Relaxed crystal structures

YPt3B (P-6m2), relaxed in r2SCAN:
{"group": "P-6m2", "cell": {"a": 5.375, "c": 3.161}, "sites": [["Y", "1a", 0, 0, 0], ["B", "1c", "1/3", "2/3", 0], ["Pt", "3k", 0.5016, 0.4984, 0.5]]}

YPt3B (I4mm), relaxed in r2SCAN:
{"group": "I4mm", "cell": {"a": 3.945, "c": 10.187}, "sites": [["Y", "2a", 0, 0, 0], ["Pt", "4b", 0, 0.5, 0.2679], ["Pt", "2a", 0, 0, 0.569], ["B", "2a", 0, 0, 0.366]]}

ScPt3B (P4mm), relaxed in r2SCAN:
{"group": "P4mm", "cell": {"a": 3.848, "c": 5.067}, "sites": [["Sc", "1a", 0, 0, 0], ["Pt", "2c", 0.5, 0, 0.5566], ["Pt", "1b", 0.5, 0.5, 0.1566], ["B", "1b", 0.5, 0.5, 0.7582]]}
